Relaxed structures: MgAu5Al

One point defect at a time was put into MgAu5Al: Mg vacancy; Au-on-Mg antisite; Au vacancy (11-fold site). The perfect cell has 28 atoms. Its lattice was held, and the atoms relaxed.

MgAu5Al (P4/mmm), relaxed in PBEsol:
{"group": "P4/mmm", "cell": {"a": 4.188, "c": 6.957}, "sites": [["Al", "1d", 0.5, 0.5, 0.5], ["Au", "1c", 0.5, 0.5, 0], ["Au", "4i", 0, 0.5, 0.2841], ["Mg", "1a", 0, 0, 0]]}

A neutral Mg vacancy in MgAu5Al (P4/mmm), 28-atom cell, relaxed in r2SCAN:
{"group": "I4/mmm", "cell": {"a": 8.445, "c": 13.965}, "sites": [["Al", "8f", 0.25, 0.25, 0.25], ["Au", "8h", 0.2484, 0.2484, 0], ["Au", "16n", 0, 0.2472, 0.1408], ["Au", "16n", 0, 0.2506, 0.358], ["Mg", "2b", 0, 0, 0.5], ["Mg", "4c", 0, 0.5, 0]]}

A neutral Mg vacancy in MgAu5Al (P4/mmm), 28-atom cell, relaxed in PBEsol:
{"group": "I4/mmm", "cell": {"a": 8.376, "c": 13.914}, "sites": [["Al", "8f", 0.25, 0.25, 0.25], ["Au", "8h", 0.2483, 0.2483, 0], ["Au", "16n", 0, 0.2461, 0.1401], ["Au", "16n", 0, 0.2509, 0.3584], ["Mg", "2b", 0, 0, 0.5], ["Mg", "4c", 0, 0.5, 0]]}

A neutral Au-on-Mg antisite in MgAu5Al (P4/mmm), 28-atom cell, relaxed in r2SCAN:
{"group": "I4/mmm", "cell": {"a": 8.445, "c": 13.965}, "sites": [["Al", "8f", 0.25, 0.25, 0.25], ["Au", "2a", 0, 0, 0], ["Au", "8h", 0.2474, 0.2474, 0.5], ["Au", "16n", 0, 0.2494, 0.3574], ["Au", "16n", 0, 0.2528, 0.1428], ["Mg", "2b", 0, 0, 0.5], ["Mg", "4c", 0, 0.5, 0]]}

A neutral Au-on-Mg antisite in MgAu5Al (P4/mmm), 28-atom cell, relaxed in PBEsol:
{"group": "I4/mmm", "cell": {"a": 8.376, "c": 13.914}, "sites": [["Al", "8f", 0.25, 0.25, 0.25], ["Au", "2a", 0, 0, 0], ["Au", "8h", 0.248, 0.248, 0.5], ["Au", "16n", 0, 0.2498, 0.3577], ["Au", "16n", 0, 0.2514, 0.1422], ["Mg", "2b", 0, 0, 0.5], ["Mg", "4c", 0, 0.5, 0]]}

A neutral Au vacancy (11-fold site) in MgAu5Al (P4/mmm), 28-atom cell, relaxed in r2SCAN:
27
Lattice="0 8.4445 0 -8.4445 0 0 4.2223 4.2223 6.9827" pbc="T T T"
Mg -4.222 0.011 0.002
Mg 0 0.045 0.032
Mg -4.222 4.211 0.002
Mg 0 4.177 0.032
Au -6.333 6.333 0.004
Au -2.112 6.333 0.004
Au -6.375 2.111 0.053
Au -2.069 2.111 0.053
Au -4.222 2.111 2.016
Au -6.358 4.206 1.983
Au -2.086 4.206 1.983
Au -4.222 6.333 1.995
Au 0 6.333 1.983
Au -6.358 8.461 1.983
Au -2.086 8.461 1.983
Al -2.019 2.111 3.418
Al 2.019 2.111 3.418
Al -2.111 6.333 3.494
Al 2.111 6.333 3.494
Au -2.105 4.212 4.989
Au 2.105 4.212 4.989
Au -4.222 6.333 5.018
Au 0 6.333 4.999
Au -2.105 8.455 4.989
Au 2.105 8.455 4.989
Au -4.222 10.556 4.964
Au 0 10.556 4.977

A neutral Au vacancy (11-fold site) in MgAu5Al (P4/mmm), 28-atom cell, relaxed in PBEsol:
27
Lattice="0 8.3764 0 -8.3764 0 0 4.1882 4.1882 6.9569" pbc="T T T"
Mg 0 0.048 0.048
Au -6.31 2.094 0.048
Au -2.066 2.094 0.048
Mg 0 4.141 0.048
Au -6.297 6.282 0.003
Au -2.08 6.282 0.003
Au -4.188 2.094 2.013
Au -6.282 4.182 1.971
Au -2.095 4.182 1.971
Au -4.188 6.282 1.973
Au 0 6.282 1.981
Au -6.282 8.383 1.971
Au -2.095 8.383 1.971
Al -1.969 2.094 3.389
Al 1.969 2.094 3.389
Al -6.276 6.282 3.486
Al -2.1 6.282 3.486
Au -4.188 10.471 4.934
Au -2.098 4.172 4.971
Au 2.098 4.172 4.971
Au -4.188 6.282 5.013
Au 0 6.282 4.976
Au -2.098 8.392 4.971
Au 2.098 8.392 4.971
Au 0 10.47 4.994
Mg 0 4.205 6.951
Mg 0 8.36 6.951
